Relaxed structures from a DFT study of Ni on Si's site at the 30° Shockley partial in Si (Fd-3m)

They can include metastable forms and reference structures, such as a clean host or a free molecule. Learned potentials proposed many of the starting structures, and made any amorphous part.

The defect in the dipole's cell (NiSi575, charge +2), relaxed in r2SCAN:
576
Lattice="20.5541 -18.8822 0.9265 19.5229 18.8822 -0.7957 0 0 15.3992" pbc="T T T"
Si 11.992 9.035 -0.329
Si 27.571 9.824 -0.258
Si 16.499 5.891 -0.158
Si 25.389 6.669 -0.168
Si 25.365 9.02 -0.183
Si 14.23 9.818 -0.213
Si 14.255 12.19 -0.2
Si 16.552 3.533 -0.088
Si 23.237 3.528 -0.066
Si 23.177 5.882 -0.124
Si 18.726 6.666 -0.128
Si 18.706 9.024 -0.147
Si 20.93 9.805 -0.14
Si 20.939 12.164 -0.113
Si 23.158 12.95 -0.138
Si 16.5 12.951 -0.129
Si 16.557 15.31 -0.055
Si 23.194 15.308 -0.069
Si 21.026 2.741 -0.046
Si 18.796 16.101 -0.029
Si 12.379 -0.408 0.141
Si 18.926 -0.396 0.081
Si 14.553 0.391 0.067
Si 21.135 0.385 0.063
Si 25.78 -2.746 0.248
Si 12.425 -2.776 0.266
Si 10.29 -6.032 0.439
Si 10.285 -3.723 0.436
Si 30.366 -3.397 0.394
Si 30.347 -5.805 0.477
Si 8.05 -6.725 0.556
Si 32.661 -2.574 0.645
Si 5.876 -2.769 0.666
Si 5.949 -0.388 0.843
Si 3.78 0.412 0.94
Si 39.518 -0.413 1.075
Si 37.315 0.386 1.118
Si 4.062 2.766 1.166
Si 6.33 3.535 1.24
Si 6.38 5.901 1.318
Ni 32.808 -0.435 1.358
Si 33.122 3.612 1.463
Si 33.138 5.949 1.498
Si 8.629 6.657 1.513
Si 28.709 6.714 1.623
Si 28.692 9.053 1.639
Si 10.879 9.86 1.565
Si 9.184 -0.62 1.714
Si 10.95 2.698 1.677
Si 30.934 2.838 1.711
Si 13.135 5.884 1.673
Si 26.513 5.893 1.745
Si 15.354 9.036 1.723
Si 24.255 9.799 1.749
Si 13.174 3.52 1.758
Si 26.566 3.538 1.801
Si 19.844 5.881 1.806
Si 15.365 6.672 1.751
Si 22.063 6.662 1.8
Si 22.039 9.017 1.783
Si 17.588 9.809 1.774
Si 24.255 12.15 1.771
Si 17.605 12.17 1.8
Si 19.834 12.953 1.817
Si 24.506 0.389 1.942
Si 17.683 2.746 1.859
Si 24.364 2.744 1.857
Si 19.902 3.524 1.867
Si 19.885 15.312 1.893
Si 22.109 16.107 1.875
Si 15.601 -0.398 2.04
Si 22.294 -0.4 1.977
Si 28.995 -0.368 1.967
Si 11.246 0.372 2.037
Si 17.81 0.391 2.002
Si 17.951 -16.13 2.109
Si 20.176 -15.325 2.085
Si 20.19 -3.534 2.11
Si 15.73 -2.753 2.128
Si 22.41 -2.754 2.114
Si 20.237 -12.966 2.162
Si 15.825 -12.16 2.216
Si 22.468 -12.18 2.172
Si 15.827 -9.81 2.239
Si 22.493 -9.817 2.2
Si 18.042 -9.028 2.199
Si 24.727 -9.036 2.242
Si 18.023 -6.673 2.183
Si 24.725 -6.672 2.216
Si 13.575 -5.905 2.247
Si 20.242 -5.891 2.17
Si 13.53 -3.551 2.193
Si 26.939 -3.518 2.203
Si 26.961 -5.882 2.29
Si 9.171 -2.879 2.327
Si 29.177 -2.697 2.28
Si 29.206 -9.84 2.393
Si 11.392 -9.066 2.358
Si 11.378 -6.727 2.375
Si 31.452 -6.633 2.439
Si 6.944 -5.955 2.498
Si 6.962 -3.615 2.542
Si 31.111 0.606 2.458
Si 33.679 -5.825 2.606
Si 33.724 -3.414 2.653
Si 7.253 0.371 2.693
Si 36 -2.749 2.791
Si 2.705 -0.405 2.855
Si 0.509 0.399 2.908
Si 36.128 -0.385 2.988
Si 33.909 0.463 3.134
Si 7.477 2.711 3.149
Si 34.171 2.804 3.372
Si 32.034 6.716 3.445
Si 9.748 3.44 3.532
Si 9.754 5.832 3.471
Si 11.992 9.043 3.516
Si 29.806 3.714 3.582
Si 29.795 6.024 3.561
Si 11.988 6.659 3.569
Si 14.222 9.846 3.621
Si 27.586 9.811 3.589
Si 14.237 12.229 3.627
Si 14.318 2.738 3.724
Si 27.669 2.769 3.732
Si 16.494 5.886 3.69
Si 23.187 5.882 3.722
Si 18.721 6.664 3.721
Si 25.4 6.672 3.676
Si 18.706 9.023 3.7
Si 25.372 9.024 3.664
Si 20.93 9.806 3.708
Si 20.945 12.166 3.732
Si 16.487 12.97 3.716
Si 23.167 12.951 3.708
Si 27.773 0.404 3.841
Si 21.035 2.742 3.799
Si 16.545 3.527 3.763
Si 23.245 3.525 3.778
Si 16.538 15.332 3.794
Si 23.216 15.311 3.773
Si 18.777 16.111 3.823
Si 18.966 -0.395 3.917
Si 25.581 -0.398 3.898
Si 14.443 0.388 3.947
Si 21.175 0.387 3.897
Si 21.269 -16.117 4.003
Si 23.511 -15.322 4.021
Si 19.066 -2.75 4.025
Si 12.228 -0.426 4.046
Si 16.872 -15.318 4.058
Si 16.915 -12.959 4.126
Si 23.576 -12.961 4.1
Si 19.135 -12.174 4.094
Si 19.151 -9.814 4.122
Si 21.375 -9.033 4.121
Si 21.362 -6.673 4.103
Si 16.909 -5.892 4.108
Si 23.59 -5.895 4.127
Si 16.855 -3.538 4.052
Si 23.546 -3.536 4.058
Si 12.418 -2.772 4.123
Si 25.774 -2.746 4.093
Si 25.819 -12.185 4.16
Si 25.849 -9.816 4.18
Si 14.718 -9.03 4.173
Si 14.698 -6.679 4.16
Si 28.103 -6.653 4.243
Si 12.512 -9.834 4.257
Si 28.089 -9.034 4.293
Si 10.248 -5.913 4.295
Si 30.34 -5.828 4.338
Si 10.226 -3.552 4.299
Si 30.36 -3.438 4.276
Si 8.048 -6.724 4.407
Si 5.918 -2.789 4.506
Si 32.634 -2.69 4.63
Si 6.127 -0.426 4.629
Si 3.916 0.393 4.739
Si 39.436 -0.4 4.93
Si 30.925 0.651 4.879
Si 37.219 0.404 4.984
Si 4.081 2.757 5.004
Si 32.972 -0.377 5.115
Si 6.343 3.522 5.073
Si 6.386 5.891 5.158
Si 33.124 3.647 5.312
Si 30.923 2.908 5.449
Si 33.138 5.975 5.362
Si 8.632 6.649 5.359
Si 10.876 9.847 5.418
Si 10.922 2.685 5.541
Si 13.126 5.874 5.523
Si 28.703 6.724 5.522
Si 28.691 9.061 5.513
Si 13.159 3.505 5.611
Si 26.506 5.9 5.602
Si 15.358 6.671 5.593
Si 22.065 6.661 5.644
Si 15.349 9.04 5.557
Si 22.039 9.016 5.629
Si 17.586 9.808 5.617
Si 24.255 9.796 5.597
Si 24.252 12.147 5.624
Si 17.605 12.17 5.636
Si 28.974 -0.352 5.748
Si 17.688 2.746 5.703
Si 24.355 2.744 5.714
Si 19.906 3.524 5.712
Si 26.552 3.546 5.653
Si 19.847 5.881 5.651
Si 19.836 12.953 5.66
Si 19.892 15.314 5.729
Si 22.118 16.109 5.711
Si 15.636 -0.398 5.845
Si 22.274 -0.4 5.847
Si 17.836 0.392 5.822
Si 24.48 0.389 5.823
Si 20.17 -15.324 5.939
Si 17.939 -16.118 5.969
Si 20.234 -12.963 6.013
Si 22.464 -12.176 6.024
Si 18.022 -6.669 6.037
Si 20.241 -5.89 6.022
Si 13.537 -3.554 6.041
Si 20.187 -3.533 5.962
Si 15.736 -2.753 5.969
Si 22.407 -2.755 5.965
Si 11.091 0.353 5.985
Si 15.83 -12.15 6.067
Si 15.829 -9.801 6.092
Si 22.491 -9.814 6.05
Si 18.045 -9.023 6.052
Si 24.725 -9.034 6.094
Si 24.723 -6.669 6.067
Si 13.581 -5.908 6.09
Si 26.957 -5.879 6.14
Si 26.93 -3.511 6.058
Si 29.163 -2.689 6.129
Si 29.204 -9.85 6.243
Si 11.392 -9.065 6.186
Si 11.381 -6.729 6.178
Si 31.449 -6.653 6.301
Si 9.146 -2.871 6.304
Si 6.938 -5.957 6.352
Si 6.945 -3.619 6.421
Si 33.691 -5.886 6.494
Si 33.729 -3.518 6.568
Si 2.756 -0.402 6.642
Si 7.088 0.398 6.643
Si 35.992 -2.761 6.66
Si 0.552 0.399 6.704
Si 36.155 -0.4 6.937
Si 9.141 -0.618 6.955
Si 7.446 2.726 7.019
Si 33.962 0.427 7.099
Si 34.16 2.788 7.207
Si 9.745 5.832 7.325
Si 32.029 6.731 7.306
Si 9.731 3.444 7.389
Si 29.843 3.576 7.435
Si 29.826 5.929 7.418
Si 11.984 6.65 7.42
Si 11.992 9.029 7.367
Si 27.571 9.826 7.442
Si 16.499 5.892 7.533
Si 25.388 6.67 7.53
Si 18.706 9.024 7.546
Si 25.365 9.021 7.516
Si 14.232 9.809 7.478
Si 14.259 12.176 7.488
Si 14.332 2.739 7.569
Si 27.66 2.771 7.58
Si 16.553 3.533 7.607
Si 23.234 3.527 7.63
Si 23.177 5.882 7.574
Si 18.726 6.665 7.568
Si 20.93 9.804 7.556
Si 20.939 12.164 7.58
Si 16.501 12.949 7.565
Si 23.158 12.949 7.558
Si 16.562 15.309 7.638
Si 23.194 15.308 7.625
Si 25.635 -0.395 7.743
Si 27.839 0.424 7.669
Si 21.024 2.741 7.651
Si 18.801 16.104 7.669
Si 21.281 -16.117 7.844
Si 12.38 -0.408 7.84
Si 18.928 -0.396 7.776
Si 14.555 0.391 7.766
Si 21.138 0.385 7.755
Si 16.859 -15.315 7.916
Si 23.522 -15.326 7.86
Si 23.581 -12.965 7.943
Si 19.134 -12.175 7.947
Si 16.847 -3.534 7.904
Si 23.54 -3.534 7.909
Si 19.058 -2.751 7.876
Si 25.766 -2.747 7.946
Si 16.912 -12.957 7.981
Si 25.823 -12.194 8.004
Si 19.151 -9.815 7.973
Si 25.848 -9.824 8.028
Si 14.713 -9.031 8.028
Si 21.375 -9.033 7.973
Si 14.688 -6.68 8.015
Si 21.362 -6.673 7.953
Si 16.9 -5.89 7.961
Si 23.589 -5.894 7.977
Si 12.426 -2.776 7.966
Si 12.495 -9.808 8.115
Si 28.086 -9.041 8.142
Si 28.093 -6.66 8.093
Si 10.292 -6.034 8.142
Si 10.286 -3.725 8.137
Si 30.333 -3.446 8.132
Si 30.327 -5.837 8.19
Si 8.05 -6.724 8.256
Si 5.877 -2.771 8.363
Si 32.602 -2.716 8.5
Si 5.944 -0.389 8.537
Si 3.773 0.411 8.63
Si 39.553 -0.412 8.765
Si 37.366 0.395 8.818
Si 4.058 2.764 8.864
Si 6.327 3.53 8.939
Si 32.824 -0.385 9.008
Si 6.376 5.895 9.017
Si 33.118 3.607 9.174
Si 33.136 5.945 9.208
Si 8.625 6.647 9.213
Si 28.7 6.729 9.337
Si 28.688 9.064 9.347
Si 10.876 9.837 9.266
Si 9.181 -0.62 9.412
Si 10.949 2.696 9.376
Si 30.91 2.875 9.386
Si 13.135 5.88 9.371
Si 26.506 5.901 9.449
Si 15.368 6.663 9.446
Si 15.359 9.023 9.414
Si 24.255 9.799 9.449
Si 13.174 3.517 9.457
Si 26.549 3.547 9.505
Si 19.844 5.881 9.504
Si 22.064 6.661 9.499
Si 22.038 9.017 9.481
Si 17.591 9.802 9.468
Si 17.611 12.161 9.49
Si 24.254 12.15 9.47
Si 19.838 12.949 9.514
Si 24.482 0.39 9.649
Si 17.683 2.747 9.558
Si 24.352 2.746 9.56
Si 19.903 3.524 9.567
Si 19.893 15.308 9.588
Si 22.115 16.106 9.572
Si 15.605 -0.397 9.739
Si 22.278 -0.4 9.68
Si 28.838 -0.378 9.661
Si 11.244 0.37 9.736
Si 17.814 0.393 9.701
Si 17.964 -16.119 9.811
Si 20.186 -15.323 9.784
Si 20.184 -3.535 9.811
Si 15.732 -2.752 9.828
Si 22.403 -2.755 9.814
Si 20.242 -12.964 9.862
Si 15.825 -12.16 9.922
Si 22.471 -12.181 9.872
Si 15.826 -9.81 9.943
Si 22.491 -9.819 9.9
Si 18.043 -9.028 9.901
Si 24.723 -9.042 9.942
Si 18.021 -6.673 9.884
Si 24.714 -6.678 9.918
Si 13.575 -5.904 9.949
Si 20.24 -5.892 9.871
Si 13.531 -3.55 9.894
Si 26.907 -3.528 9.91
Si 26.945 -5.892 9.992
Si 9.169 -2.879 10.026
Si 29.13 -2.708 9.989
Si 30.899 0.612 9.982
Si 29.201 -9.853 10.094
Si 11.392 -9.065 10.07
Si 11.379 -6.726 10.081
Si 31.452 -6.665 10.144
Si 6.943 -5.955 10.199
Si 6.96 -3.615 10.242
Si 33.703 -5.916 10.331
Si 33.75 -3.555 10.395
Si 7.247 0.369 10.39
Si 36.016 -2.786 10.495
Si 2.715 -0.407 10.556
Si 0.521 0.396 10.612
Si 36.293 -0.435 10.727
Si 7.474 2.708 10.849
Si 34.129 0.362 10.854
Si 34.199 2.742 11.045
Si 9.746 3.434 11.232
Si 9.752 5.825 11.171
Si 32.038 6.695 11.16
Si 11.993 9.027 11.218
Si 29.799 3.709 11.278
Si 29.793 6.019 11.267
Si 11.987 6.647 11.27
Si 14.235 9.799 11.327
Si 27.584 9.813 11.298
Si 14.262 12.162 11.336
Si 14.318 2.739 11.424
Si 27.658 2.768 11.429
Si 16.494 5.886 11.391
Si 23.185 5.882 11.425
Si 18.722 6.663 11.421
Si 25.397 6.674 11.382
Si 18.706 9.022 11.4
Si 25.369 9.026 11.368
Si 20.93 9.804 11.408
Si 20.945 12.164 11.432
Si 16.501 12.938 11.416
Si 23.167 12.951 11.409
Si 21.033 2.742 11.503
Si 16.546 3.527 11.463
Si 23.243 3.526 11.484
Si 16.562 15.294 11.489
Si 23.217 15.31 11.475
Si 18.794 16.099 11.523
Si 18.966 -0.394 11.622
Si 25.536 -0.399 11.618
Si 14.444 0.388 11.646
Si 21.175 0.388 11.607
Si 27.708 0.402 11.556
Si 21.269 -16.119 11.707
Si 23.511 -15.324 11.724
Si 19.064 -2.75 11.727
Si 12.228 -0.425 11.745
Si 16.879 -15.327 11.76
Si 16.918 -12.968 11.829
Si 23.575 -12.964 11.801
Si 19.136 -12.179 11.795
Si 19.149 -9.819 11.823
Si 21.373 -9.037 11.822
Si 21.356 -6.678 11.804
Si 16.908 -5.894 11.81
Si 23.582 -5.9 11.828
Si 16.854 -3.539 11.754
Si 23.53 -3.542 11.761
Si 12.418 -2.771 11.823
Si 25.75 -2.748 11.798
Si 25.817 -12.189 11.86
Si 25.845 -9.821 11.88
Si 14.717 -9.034 11.877
Si 14.697 -6.682 11.863
Si 28.094 -6.665 11.94
Si 12.515 -9.848 11.966
Si 28.085 -9.043 11.992
Si 10.246 -5.91 11.997
Si 30.331 -5.848 12.031
Si 10.225 -3.549 12
Si 30.345 -3.464 11.964
Si 8.046 -6.722 12.111
Si 5.918 -2.789 12.207
Si 32.631 -2.758 12.306
Si 6.127 -0.427 12.332
Si 3.915 0.392 12.446
Si 30.96 0.59 12.436
Si 33.004 -0.45 12.747
Si 39.486 -0.416 12.655
Si 37.284 0.379 12.716
Si 4.08 2.756 12.706
Si 6.343 3.521 12.774
Si 6.385 5.89 12.859
Si 33.147 3.551 13.016
Si 30.936 2.84 13.104
Si 33.15 5.906 13.063
Si 8.631 6.646 13.059
Si 10.875 9.838 13.117
Si 10.921 2.684 13.242
Si 13.126 5.872 13.226
Si 28.708 6.711 13.231
Si 28.693 9.051 13.217
Si 13.159 3.504 13.312
Si 26.507 5.896 13.306
Si 15.36 6.663 13.301
Si 22.064 6.662 13.347
Si 15.353 9.028 13.272
Si 22.038 9.017 13.331
Si 17.589 9.802 13.322
Si 24.253 9.797 13.3
Si 24.25 12.148 13.326
Si 17.61 12.162 13.346
Si 29.002 -0.359 13.401
Si 17.687 2.747 13.406
Si 24.358 2.743 13.419
Si 19.905 3.526 13.415
Si 26.558 3.542 13.358
Si 19.846 5.882 13.354
Si 19.839 12.948 13.364
Si 19.896 15.307 13.436
Si 22.121 16.107 13.415
Si 15.636 -0.398 13.546
Si 17.834 0.393 13.525
Si 20.167 -15.329 13.646
Si 22.273 -0.4 13.563
Si 24.479 0.389 13.551
Si 17.939 -16.136 13.676
Si 20.233 -12.969 13.716
Si 22.463 -12.179 13.726
Si 18.019 -6.676 13.738
Si 20.237 -5.894 13.724
Si 13.536 -3.554 13.742
Si 20.184 -3.536 13.665
Si 26.923 -3.514 13.749
Si 15.735 -2.753 13.67
Si 22.403 -2.756 13.67
Si 11.091 0.353 13.685
Si 15.825 -12.171 13.768
Si 15.825 -9.817 13.793
Si 22.49 -9.817 13.751
Si 18.041 -9.033 13.752
Si 24.724 -9.036 13.794
Si 24.721 -6.672 13.767
Si 13.579 -5.908 13.79
Si 26.955 -5.88 13.836
Si 29.156 -2.692 13.81
Si 29.203 -9.854 13.942
Si 11.391 -9.068 13.885
Si 11.381 -6.73 13.877
Si 31.448 -6.663 13.994
Si 9.145 -2.869 14.004
Si 6.936 -5.955 14.054
Si 6.944 -3.617 14.123
Si 33.701 -5.936 14.176
Si 33.749 -3.583 14.228
Si 36.011 -2.8 14.341
Si 7.089 0.399 14.345
Si 2.765 -0.405 14.357
Si 0.563 0.394 14.43
Si 36.141 -0.443 14.618
Si 9.142 -0.616 14.656
Si 7.447 2.728 14.72
Si 33.877 0.189 14.861
Si 34.115 2.632 14.939
Si 9.746 5.834 15.026
Si 32.036 6.711 14.99
Si 9.732 3.446 15.09
Si 29.881 3.515 15.126
Si 29.844 5.884 15.112
Si 11.984 6.654 15.122
Si 14.331 2.739 15.27
Si 27.683 2.757 15.275
Si 27.928 0.415 15.374
Si 21.282 -16.119 15.55
Si 25.692 -0.393 15.451
Si 16.812 -15.375 15.62
Si 23.523 -15.324 15.563
Si 23.583 -12.962 15.645
Si 19.117 -12.197 15.647
Si 16.846 -3.536 15.604
Si 23.549 -3.533 15.609
Si 19.057 -2.752 15.578
Si 16.891 -13 15.68
Si 25.827 -12.189 15.705
Si 19.143 -9.831 15.672
Si 25.854 -9.816 15.727
Si 14.711 -9.036 15.724
Si 21.369 -9.04 15.672
Si 14.686 -6.684 15.713
Si 21.362 -6.678 15.653
Si 16.899 -5.893 15.66
Si 23.591 -5.894 15.677
Si 12.497 -9.823 15.804
Si 28.095 -9.029 15.839
Si 28.106 -6.642 15.787
